Relaxed surfaces of Ba2PrRuO6 (C2/m)

Miller indices refer to the conventional cell with roughly a = 10.4 Å, b = 6.0 Å, c = 6.1 Å, beta = 125.3°. A slab's termination, or an adsorbate's site, needn't be the most stable one. Unless it was free, the lattice is the bulk crystal's, which may come from another functional.

A (11-1) slab (8 Ba, 24 O, 4 Pr and 4 Ru atoms), relaxed in r2SCAN+rVV10 with the first 20 atoms held:
40
Lattice="6 0 0 -0.0259 6.0244 0 0 0 31.1097" pbc="T T F"
O 4.749 4.545 12.16
Ru 5.982 0.042 12.372
O 4.452 1.257 12.357
Pr 2.97 3.054 12.372
O 1.487 4.851 12.386
O 1.19 1.563 12.583
O 5.802 5.917 14.314
Ba 2.972 0.045 14.491
Ba 5.963 3.093 14.513
O 3.106 3.245 14.689
O 1.745 1.575 16.42
Pr 5.965 0.084 16.632
O 4.482 1.881 16.646
Ru 2.952 3.096 16.632
O 1.422 4.311 16.617
O 4.159 4.617 16.843
O 2.798 2.947 18.574
Ba 2.958 0.122 18.773
Ba 5.941 3.099 18.751
O 0.102 0.274 18.95
Pr 0.007 0.032 8.043
O 1.662 1.676 8.061
O 4.368 1.7 8.247
O 1.62 4.391 8.247
Ru 2.974 3.025 8.315
O 4.331 4.412 8.371
O 2.845 2.9 10.134
Ba 5.976 3.028 10.146
Ba 3.008 0.018 10.162
O 0.113 0.169 10.349
O 4.726 4.611 20.691
Ru 5.946 0.128 20.93
O 4.396 1.321 20.903
Pr 2.907 3.117 20.924
O 1.469 4.95 20.921
O 1.122 1.665 21.132
Ba 3.016 0.034 22.86
Ba 5.815 3.289 22.861
O 5.771 5.975 22.852
O 3.262 3.502 23.182

A (11-1) slab (12 Ba, 36 O, 6 Pr and 6 Ru atoms), relaxed in r2SCAN+rVV10 with the first 22 atoms held:
60
Lattice="6 0 0 -0.0259 6.0244 0 0 0 39.6301" pbc="T T F"
O 3.106 3.245 14.689
O 1.745 1.575 16.42
Pr 5.965 0.084 16.632
O 4.482 1.881 16.646
Ru 2.952 3.096 16.632
O 1.422 4.311 16.617
O 4.159 4.617 16.843
O 2.798 2.947 18.574
Ba 2.958 0.122 18.773
Ba 5.941 3.099 18.751
O 0.102 0.274 18.95
O 4.714 4.629 20.68
Ru 5.947 0.125 20.892
O 4.417 1.341 20.877
Pr 2.934 3.138 20.892
O 1.452 4.935 20.906
O 1.155 1.646 21.103
O 5.767 6.001 22.834
Ba 2.937 0.128 23.011
Ba 5.928 3.176 23.033
O 3.071 3.328 23.21
O 1.71 1.659 24.941
Pr 5.997 0.024 8.02
O 1.652 1.665 8.124
O 1.608 4.383 8.248
O 4.36 1.696 8.25
Ru 2.97 3.025 8.339
O 4.322 4.411 8.343
Ba 5.975 3.023 10.147
Ba 2.996 0.017 10.157
O 2.878 2.941 10.161
O 0.075 0.129 10.325
O 4.755 4.53 12.191
Ru 5.974 0.031 12.324
O 4.447 1.242 12.341
Pr 2.969 3.048 12.429
O 1.482 4.851 12.366
O 1.179 1.556 12.509
O 5.831 5.946 14.285
Ba 2.968 0.042 14.462
Ba 5.967 3.089 14.482
O 1.393 4.396 25.146
Pr 5.932 0.166 25.16
O 4.445 1.958 25.157
Ru 2.919 3.176 25.152
O 4.131 4.693 25.36
O 2.776 3.025 27.088
Ba 5.888 3.177 27.241
Ba 2.921 0.189 27.263
O 0.046 0.37 27.487
O 4.693 4.674 29.206
O 4.332 1.382 29.432
Pr 2.857 3.193 29.445
O 1.433 5.042 29.431
Ru 5.896 0.206 29.457
O 1.059 1.756 29.658
O 5.756 0.021 31.378
Ba 2.957 0.112 31.383
Ba 5.762 3.367 31.384
O 3.208 3.58 31.699

A (100) slab (20 Ba, 60 O, 10 Pr and 10 Ru atoms), relaxed in r2SCAN+rVV10 with the first 40 atoms held:
100
Lattice="8.5208 0 0 -0.0839 8.5204 0 0 0 35.3045" pbc="T T F"
O -0.004 2.285 14.233
O 1.934 4.241 14.233
O 4.215 6.545 14.233
O 6.152 8.501 14.233
Ru -0.007 4.226 14.456
Pr 4.253 4.226 14.456
Pr -0.049 8.486 14.456
Ru 4.211 8.486 14.456
O 4.291 1.907 14.678
O 6.572 4.211 14.678
O -0.011 6.167 14.678
O 2.27 8.471 14.678
O 0.214 4.007 16.384
O 4.432 8.267 16.384
Ba 2.164 2.076 16.591
Ba 6.402 2.099 16.563
Ba 6.382 6.336 16.591
Ba 2.099 6.359 16.563
O 8.351 0.168 16.77
O 4.049 4.428 16.77
O 4.274 2.267 18.475
O 6.212 4.224 18.475
O -0.028 6.528 18.475
O 1.909 8.484 18.475
Pr 0.01 4.209 18.698
Ru 4.27 4.209 18.698
Ru -0.032 8.469 18.698
Pr 4.228 8.469 18.698
O 0.048 1.89 18.92
O 2.329 4.194 18.92
O 4.266 6.15 18.92
O 6.547 8.454 18.92
O 4.492 3.99 20.626
O 0.189 8.25 20.626
Ba 2.158 2.081 20.805
Ba 6.441 2.059 20.833
Ba 2.139 6.319 20.833
Ba 6.377 6.342 20.805
O 4.108 0.151 21.012
O 8.327 4.411 21.012
O 0.111 3.784 7.932
O 4.329 8.044 7.932
O 8.433 0.201 8.248
Ba 6.635 2.142 8.25
O 4.13 4.462 8.248
Ba 2.332 6.402 8.25
Ba 2.11 2.229 8.251
Ba 6.328 6.489 8.251
O 4.525 2.338 9.963
O 0.222 6.598 9.963
O 2.006 0.245 10.056
O 6.225 4.505 10.056
Ru 0.074 0.006 10.161
Pr 4.325 0.047 10.182
Pr 0.023 4.307 10.182
Ru 4.293 4.266 10.161
O 2.339 4.038 10.311
O 6.558 8.298 10.311
O 8.361 1.945 10.414
O 4.059 6.205 10.414
O 4.448 4.053 12.128
O 0.146 8.313 12.128
Ba 2.108 2.104 12.348
Ba 6.326 6.364 12.348
Ba 6.413 2.12 12.38
Ba 2.111 6.38 12.38
O 4.087 0.178 12.534
O 8.305 4.438 12.534
O 0.04 2.275 22.748
O 4.258 6.535 22.748
O 1.938 4.25 22.755
O 6.157 8.51 22.755
Pr 4.271 4.202 22.875
Pr -0.032 8.462 22.875
Ru -0.004 4.216 22.966
Ru 4.214 8.476 22.966
O 4.268 1.886 23.137
O 6.585 4.166 23.125
O -0.034 6.146 23.137
O 2.282 8.426 23.125
O 0.158 4.049 24.959
O 4.377 8.309 24.959
O 8.427 0.085 25.138
Ba 2.162 2.063 25.149
Ba 6.406 2.075 25.122
O 4.125 4.345 25.138
Ba 2.104 6.335 25.122
Ba 6.38 6.324 25.149
O 4.293 2.263 26.932
O 6.201 4.193 26.938
O -0.009 6.523 26.932
O 1.899 8.453 26.938
Ru 4.257 4.207 26.956
Ru -0.046 8.467 26.956
O 0.048 1.843 27.166
O 2.36 4.172 27.165
O 4.267 6.103 27.166
O 6.578 8.432 27.165
Pr 0.018 4.185 27.258
Pr 4.237 8.445 27.258
